Relaxed structures from a DFT study of CHCHCHCO adsorbed on Ru(0001)

They can include metastable forms and reference structures, such as a clean host or a free molecule. Learned potentials proposed many of the starting structures, and made any amorphous part.

A slab (C4H3ORu64), relaxed in rev-vdW-DF2 with the first 32 atoms held:
72
Lattice="10.8425 0 0 -5.4212 9.3898 0 0 0 22.5" pbc="T T F"
Ru 0 1.565 6
Ru 2.711 1.565 6
Ru 5.421 1.565 6
Ru 8.132 1.565 6
Ru -1.355 3.912 6
Ru 1.355 3.912 6
Ru 4.066 3.912 6
Ru 6.777 3.912 6
Ru -2.711 6.26 6
Ru 0 6.26 6
Ru 2.711 6.26 6
Ru 5.421 6.26 6
Ru -4.066 8.607 6
Ru -1.355 8.607 6
Ru 1.355 8.607 6
Ru 4.066 8.607 6
Ru 1.355 0.783 8.138
Ru 4.066 0.783 8.138
Ru 6.777 0.783 8.138
Ru 9.487 0.783 8.138
Ru 0 3.13 8.138
Ru 2.711 3.13 8.138
Ru 5.421 3.13 8.138
Ru 8.132 3.13 8.138
Ru -1.355 5.477 8.138
Ru 1.355 5.477 8.138
Ru 4.066 5.477 8.138
Ru 6.777 5.477 8.138
Ru -2.711 7.825 8.138
Ru 0 7.825 8.138
Ru 2.711 7.825 8.138
Ru 5.421 7.825 8.138
Ru -1.349 8.617 10.234
Ru 5.417 1.55 10.258
Ru 0.005 1.557 10.277
Ru 2.714 1.563 10.254
Ru 8.143 1.563 10.263
Ru -1.347 3.905 10.272
Ru 1.366 3.908 10.278
Ru 4.071 3.908 10.268
Ru 6.785 3.913 10.269
Ru 0.007 6.245 10.257
Ru -2.707 6.26 10.281
Ru 2.719 6.251 10.271
Ru 5.429 6.257 10.262
Ru -4.055 8.605 10.28
Ru 1.361 8.607 10.272
Ru 4.077 8.606 10.272
Ru 1.338 0.798 12.331
Ru 9.497 0.77 12.331
Ru 0.007 3.125 12.33
Ru 2.692 3.133 12.33
Ru 8.167 3.145 12.32
Ru 5.426 3.158 12.346
Ru -1.354 5.429 12.322
Ru 1.365 5.469 12.325
Ru 4.065 5.499 12.324
Ru 6.79 5.493 12.323
Ru 2.743 7.811 12.323
Ru 5.424 7.821 12.332
Ru 6.813 0.74 12.394
Ru -2.724 7.797 12.372
Ru 0.04 7.784 12.369
Ru 4.032 0.829 12.496
C -1.308 8.612 13.802
C 5.34 1.5 14.001
H -2.18 8.037 14.288
O 5.427 2.735 14.382
C 6.112 0.402 14.534
C -0.041 8.527 14.485
H 0.181 7.743 15.215
H 6.88 0.58 15.294

A slab (C4H3ORu64), relaxed in rev-vdW-DF2 with the first 32 atoms held:
72
Lattice="10.8425 0 0 -5.4212 9.3898 0 0 0 22.5" pbc="T T F"
Ru 0 1.565 6
Ru 2.711 1.565 6
Ru 5.421 1.565 6
Ru 8.132 1.565 6
Ru -1.355 3.912 6
Ru 1.355 3.912 6
Ru 4.066 3.912 6
Ru 6.777 3.912 6
Ru -2.711 6.26 6
Ru 0 6.26 6
Ru 2.711 6.26 6
Ru 5.421 6.26 6
Ru -4.066 8.607 6
Ru -1.355 8.607 6
Ru 1.355 8.607 6
Ru 4.066 8.607 6
Ru 1.355 0.783 8.138
Ru 4.066 0.783 8.138
Ru 6.777 0.783 8.138
Ru 9.487 0.783 8.138
Ru 0 3.13 8.138
Ru 2.711 3.13 8.138
Ru 5.421 3.13 8.138
Ru 8.132 3.13 8.138
Ru -1.355 5.477 8.138
Ru 1.355 5.477 8.138
Ru 4.066 5.477 8.138
Ru 6.777 5.477 8.138
Ru -2.711 7.825 8.138
Ru 0 7.825 8.138
Ru 2.711 7.825 8.138
Ru 5.421 7.825 8.138
Ru -1.338 3.917 10.229
Ru 4.059 8.593 10.24
Ru 0.011 1.574 10.26
Ru 2.719 1.558 10.274
Ru 5.414 1.566 10.257
Ru 8.143 1.577 10.26
Ru 1.365 3.907 10.276
Ru 4.068 3.904 10.276
Ru 6.791 3.904 10.284
Ru -2.704 6.249 10.278
Ru 0.005 6.257 10.269
Ru 2.72 6.25 10.261
Ru 5.424 6.256 10.29
Ru -4.074 8.598 10.286
Ru -1.349 8.606 10.274
Ru 1.359 8.582 10.258
Ru 1.387 0.798 12.329
Ru 4.04 0.754 12.329
Ru 6.797 0.754 12.333
Ru 0.002 3.135 12.327
Ru 2.685 3.124 12.329
Ru -1.359 5.462 12.329
Ru 1.367 5.487 12.334
Ru 4.054 5.451 12.326
Ru 6.794 5.512 12.338
Ru -2.711 7.828 12.334
Ru -0.002 7.8 12.329
Ru 9.508 0.803 12.36
Ru 5.418 3.135 12.378
Ru 8.124 3.133 12.397
Ru 2.663 7.786 12.399
Ru 5.433 7.824 12.379
C 3.797 8.663 13.864
C 7.093 2.338 14.015
C 8.851 0.547 14.429
C 7.424 0.997 14.437
O 6.014 2.961 14.391
H 4.691 8.16 14.354
H 6.743 0.519 15.158
H 9.525 1.008 15.166
